Relaxed structures: Fm-3m Li2S(110) on R-3m LaCuO2(01-12)

5 cells of Li2S(110) on 5 of LaCuO2(01-12), with [1-1-2] along [20-2-1]; the film is strained by +4.3% and −1.8% in the plane and −0.4% along its normal. The learned potential PET-MAD placed the film on the substrate, for up to three pairs of terminations. DFT then relaxed up to 6 Å on each side of the interface, with the rest of the substrate held and the rest of the film rigid, and the same atoms of each slab alone.

The interface (30 Cu, 30 La, 90 Li, 60 O and 45 S atoms), relaxed in r2SCAN+rVV10:
255
Lattice="3.8319 6.0539 0 -15.3276 6.0539 0 0 0 48" pbc="T T F"
O -11.492 4.649 6.869
O -7.66 4.649 6.869
O -3.828 4.649 6.869
O 0.004 4.649 6.869
O -11.492 10.703 6.869
Cu -3.825 2.964 7.444
Cu 0.007 2.964 7.444
La -13.408 5.849 7.353
La -9.576 5.849 7.353
La -5.744 5.849 7.353
La -1.912 5.849 7.353
La 1.919 5.849 7.353
Cu -11.489 9.018 7.444
Cu -7.657 9.018 7.444
Cu -3.825 9.018 7.444
O 0.005 1.242 7.948
O -11.491 7.296 7.948
O -7.659 7.296 7.948
O -3.827 7.296 7.948
O 0.005 7.296 7.948
O -13.407 5.856 9.702
O -9.575 5.856 9.702
O -5.743 5.856 9.702
O -1.911 5.856 9.702
O 1.921 5.856 9.702
La 0 1.182 10.346
La -11.495 7.236 10.346
La -7.663 7.236 10.346
La -3.831 7.236 10.346
La 0 7.236 10.346
Cu -9.576 4.185 10.372
Cu -5.744 4.185 10.372
Cu -1.912 4.185 10.372
Cu 1.92 4.185 10.372
Cu -9.576 10.239 10.372
O -5.747 2.508 11.017
O -1.915 2.508 11.017
O -13.411 8.562 11.017
O -9.579 8.562 11.017
O -5.747 8.562 11.017
O 0 1.064 12.78
O -11.496 7.118 12.78
O -7.664 7.118 12.78
O -3.832 7.118 12.78
O 0 7.118 12.78
La -5.748 2.416 13.438
La -1.916 2.416 13.438
Cu -11.496 5.443 13.438
Cu -7.664 5.443 13.438
Cu -3.832 5.443 13.438
Cu 0 5.443 13.438
La -13.412 8.47 13.438
La -9.58 8.47 13.438
La -5.748 8.47 13.438
Cu -11.496 11.497 13.438
O -7.664 3.768 14.095
O -3.832 3.768 14.095
O 0 3.768 14.095
O -11.496 9.822 14.095
O -7.664 9.822 14.095
O -5.748 2.276 15.869
O -1.916 2.276 15.869
O -13.412 8.33 15.869
O -9.58 8.33 15.869
O -5.748 8.33 15.869
La -7.664 3.628 16.527
La -3.832 3.628 16.527
La 0 3.628 16.527
Cu -13.412 6.655 16.527
Cu -9.58 6.655 16.527
Cu -5.748 6.655 16.527
Cu -1.916 6.655 16.527
Cu 1.916 6.656 16.527
La -11.496 9.682 16.527
La -7.664 9.682 16.527
O -9.58 4.981 17.184
O -5.748 4.981 17.184
O -1.916 4.981 17.184
O 1.916 4.981 17.184
O -9.58 11.034 17.184
O -3.85 3.533 18.947
O -11.49 9.587 18.945
O -7.648 3.534 18.951
O -0.008 3.474 18.965
O -7.689 9.504 18.97
Cu -3.859 1.848 19.532
Cu -11.467 7.901 19.512
Cu -0.014 1.797 19.607
La -1.92 4.848 19.612
La -5.746 4.917 19.599
Cu -3.791 7.918 19.559
La -9.57 10.962 19.579
La -9.61 4.768 19.673
La 1.904 4.808 19.654
Cu -7.713 7.838 19.653
O -0.003 0.11 20.244
O -11.46 6.238 20.157
O -0.018 6.227 20.17
O -3.801 6.264 20.212
O -7.702 6.15 20.31
O -5.654 4.895 22.009
O 1.802 4.739 22.138
O -1.892 5.029 22.101
O -9.477 11.089 22.052
O -9.799 4.735 22.166
O -1.825 1.473 22.255
Cu -1.838 3.243 22.289
Cu -9.388 9.316 22.289
O -9.432 7.564 22.373
La 0.033 6.434 22.518
La -11.459 6.472 22.547
La -0.037 0.104 22.646
La -3.818 6.38 22.608
Cu -5.609 3.249 22.681
La -7.731 6.067 22.682
Cu -5.987 9.087 22.809
Cu 1.742 3.107 22.902
O -5.914 7.362 23.423
O -1.818 7.696 23.434
O -13.52 7.55 23.762
Li -2.586 8.064 25.16
Li -12.349 8.237 25.197
Li 0.645 1.246 25.327
Li -3.817 3.301 25.319
Li -5.419 7.276 25.252
Li -9.687 9.265 25.279
S -11.603 10.654 25.343
Li -10.526 4.51 25.419
S -10.189 6.901 25.421
S -1.694 2.087 25.459
S -8.406 3.503 25.451
Li -1.362 4.41 25.501
S -3.371 5.684 25.462
Li 1.874 5.885 25.769
Li -8.275 5.705 25.962
S -5.131 2.715 27.338
S 0.203 5.153 27.29
Li -1.958 6.398 27.346
S -8.203 10.017 27.255
Li -10.315 11.278 27.293
Li -3.052 1.573 27.405
Li -0.373 2.715 27.411
Li -7.152 3.92 27.414
Li 2.389 3.901 27.36
Li -4.622 5.165 27.369
Li -11.485 6.393 27.359
S -6.667 6.478 27.397
S -13.55 7.626 27.398
Li -8.813 7.697 27.421
Li -6 8.859 27.389
S -11.648 10.643 29.348
Li 0.429 0.94 29.374
S -1.696 2.151 29.392
S -8.57 3.39 29.387
Li -3.81 3.375 29.359
Li -10.697 4.592 29.352
Li -1.121 4.575 29.358
Li -7.999 5.807 29.373
S -3.231 5.786 29.374
Li 1.555 5.786 29.352
S -10.124 7.011 29.37
Li -5.326 7.028 29.381
Li -12.229 8.225 29.38
Li -2.628 8.187 29.37
Li -9.543 9.446 29.354
Li -3.022 1.554 31.364
S -5.138 2.769 31.363
Li -0.355 2.773 31.364
Li -7.253 3.984 31.364
Li 2.343 3.976 31.364
Li -4.554 5.186 31.364
S 0.227 5.191 31.363
Li -11.452 6.397 31.364
S -6.67 6.402 31.363
Li -1.888 6.405 31.364
S -13.568 7.612 31.363
Li -8.786 7.616 31.364
Li -6.087 8.819 31.364
S -8.203 10.034 31.363
Li -10.318 11.248 31.364
Li 0.427 0.949 33.356
S -1.689 2.164 33.356
Li -3.804 3.378 33.356
Li -10.702 4.589 33.356
Li -1.106 4.581 33.356
Li -8.003 5.792 33.356
S -3.222 5.796 33.356
Li 1.56 5.8 33.356
S -10.119 7.007 33.356
Li -5.337 7.011 33.356
Li -12.234 8.222 33.356
Li -2.638 8.213 33.356
Li -9.536 9.424 33.356
S -4.754 9.429 33.356
S -11.652 10.639 33.356
Li -3.022 1.554 35.349
S -5.138 2.769 35.348
Li -0.355 2.773 35.349
Li -7.253 3.984 35.349
Li 2.343 3.976 35.349
Li -4.554 5.186 35.349
S 0.227 5.191 35.348
Li -11.452 6.397 35.349
S -6.67 6.402 35.348
Li -1.888 6.405 35.349
S -13.568 7.612 35.348
Li -8.786 7.616 35.349
Li -6.087 8.819 35.349
S -8.203 10.034 35.348
Li -10.318 11.248 35.349
Li 0.427 0.946 37.331
S -1.688 2.163 37.307
Li -3.802 3.379 37.33
Li -10.699 4.59 37.33
Li -1.106 4.578 37.331
Li -8.003 5.789 37.331
S -3.221 5.795 37.307
Li 1.563 5.801 37.33
S -10.119 7.006 37.307
Li -5.335 7.012 37.33
Li -12.232 8.222 37.33
Li -2.639 8.21 37.331
Li -9.536 9.421 37.331
S -4.754 9.427 37.307
S -11.651 10.638 37.307
Li -3.013 1.561 39.301
Li -0.371 2.757 39.304
Li -7.268 3.968 39.304
Li 2.351 3.983 39.301
Li -4.546 5.194 39.301
Li -11.443 6.405 39.301
Li -1.903 6.39 39.304
Li -8.801 7.6 39.304
Li -6.079 8.826 39.301
Li -10.334 11.233 39.304
S -5.138 2.767 39.366
S 0.227 5.189 39.366
S -6.671 6.399 39.366
S -13.568 7.61 39.366
S -8.204 10.032 39.366
Li 0.269 0.859 41.204
S -1.69 2.16 41.245
Li -3.651 3.463 41.205
Li -1.264 4.491 41.204
Li -10.548 4.674 41.205
Li -8.161 5.702 41.204
S -3.223 5.792 41.245
Li 1.714 5.885 41.205
S -10.12 7.003 41.245
Li -5.184 7.096 41.205
Li -2.796 8.124 41.204
Li -12.081 8.306 41.205
Li -9.694 9.334 41.204
S -4.756 9.425 41.245
S -11.653 10.635 41.245

The strained slab of Fm-3m Li2S(110) alone (90 Li and 45 S atoms), relaxed in r2SCAN+rVV10:
135
Lattice="3.8319 6.0539 0 -15.3276 6.0539 0 0 0 28.8" pbc="T T F"
S -1.708 2.192 6.513
S -8.603 3.402 6.513
Li -10.568 4.706 6.548
S -3.242 5.824 6.513
Li 1.693 5.916 6.549
S -10.138 7.035 6.514
Li -5.206 7.126 6.547
S -11.671 10.668 6.513
Li 0.251 0.89 6.556
Li -3.67 3.494 6.553
Li -1.282 4.523 6.552
Li -8.179 5.733 6.555
Li -2.816 8.153 6.553
Li -12.102 8.337 6.551
Li -9.712 9.365 6.558
S -5.156 2.799 8.39
S 0.209 5.221 8.388
S -6.688 6.431 8.389
S -13.586 7.642 8.392
S -8.221 10.063 8.387
Li -3.031 1.592 8.452
Li -0.382 2.794 8.451
Li -7.28 4.003 8.451
Li 2.333 4.015 8.452
Li -4.566 5.225 8.452
Li -11.462 6.435 8.453
Li -1.915 6.425 8.451
Li -8.811 7.633 8.452
Li -6.097 8.855 8.452
Li -10.344 11.268 8.45
Li 0.407 0.976 10.42
S -1.706 2.195 10.449
S -8.604 3.405 10.449
Li -3.82 3.411 10.424
Li -10.717 4.622 10.426
Li -1.127 4.608 10.425
Li -8.025 5.818 10.426
S -3.239 5.827 10.449
Li 1.546 5.832 10.426
S -10.137 7.037 10.449
Li -5.354 7.042 10.425
Li -2.658 8.239 10.425
Li -12.25 8.255 10.426
Li -9.557 9.451 10.423
S -11.669 10.671 10.448
Li -3.039 1.585 12.406
S -5.155 2.801 12.406
Li -0.373 2.805 12.406
Li -7.271 4.015 12.406
Li 2.325 4.007 12.406
Li -4.572 5.218 12.406
S 0.209 5.223 12.406
Li -11.469 6.429 12.406
S -6.688 6.433 12.406
Li -1.906 6.437 12.406
S -13.585 7.644 12.406
Li -8.803 7.648 12.406
Li -6.105 8.85 12.406
S -8.221 10.066 12.406
Li -10.336 11.28 12.406
Li 0.409 0.98 14.399
S -1.706 2.196 14.399
S -8.604 3.406 14.399
Li -3.822 3.41 14.399
Li -10.719 4.621 14.399
Li -1.123 4.612 14.399
Li -8.021 5.823 14.399
S -3.239 5.828 14.399
Li 1.543 5.832 14.399
S -10.137 7.039 14.399
Li -5.355 7.042 14.399
Li -2.656 8.245 14.399
Li -12.252 8.253 14.399
Li -9.554 9.456 14.399
S -11.669 10.671 14.399
Li -3.039 1.585 16.391
S -5.155 2.801 16.391
Li -0.373 2.805 16.391
Li -7.271 4.015 16.391
Li 2.325 4.007 16.391
Li -4.572 5.218 16.391
S 0.209 5.223 16.391
Li -11.469 6.429 16.391
S -6.688 6.433 16.391
Li -1.906 6.437 16.391
S -13.585 7.644 16.391
Li -8.803 7.648 16.391
Li -6.105 8.85 16.391
S -8.221 10.066 16.391
Li -10.336 11.28 16.391
S -1.706 2.194 18.349
S -8.604 3.405 18.349
S -3.239 5.826 18.349
S -10.136 7.037 18.349
S -11.669 10.669 18.349
Li 0.409 0.977 18.373
Li -3.82 3.411 18.373
Li -10.717 4.622 18.373
Li -1.124 4.61 18.373
Li -8.021 5.82 18.373
Li 1.545 5.832 18.373
Li -5.352 7.043 18.373
Li -2.656 8.242 18.373
Li -12.25 8.254 18.373
Li -9.554 9.453 18.373
Li -3.031 1.593 20.344
Li -0.388 2.789 20.347
Li -7.286 4 20.347
Li 2.334 4.014 20.344
Li -4.564 5.225 20.344
Li -11.461 6.436 20.344
Li -1.921 6.421 20.347
Li -8.818 7.632 20.347
Li -6.096 8.858 20.344
Li -10.351 11.264 20.347
S -5.156 2.798 20.408
S 0.209 5.22 20.408
S -6.688 6.431 20.408
S -13.586 7.642 20.408
S -8.221 10.063 20.408
Li 0.251 0.89 22.246
Li -3.669 3.495 22.247
Li -1.281 4.523 22.246
Li -10.566 4.705 22.247
Li -8.179 5.734 22.246
Li 1.696 5.916 22.247
Li -5.201 7.127 22.247
Li -2.814 8.155 22.246
Li -12.099 8.338 22.247
Li -9.711 9.366 22.246
S -1.708 2.191 22.288
S -8.605 3.402 22.288
S -3.24 5.824 22.288
S -10.138 7.034 22.288
S -11.671 10.667 22.288
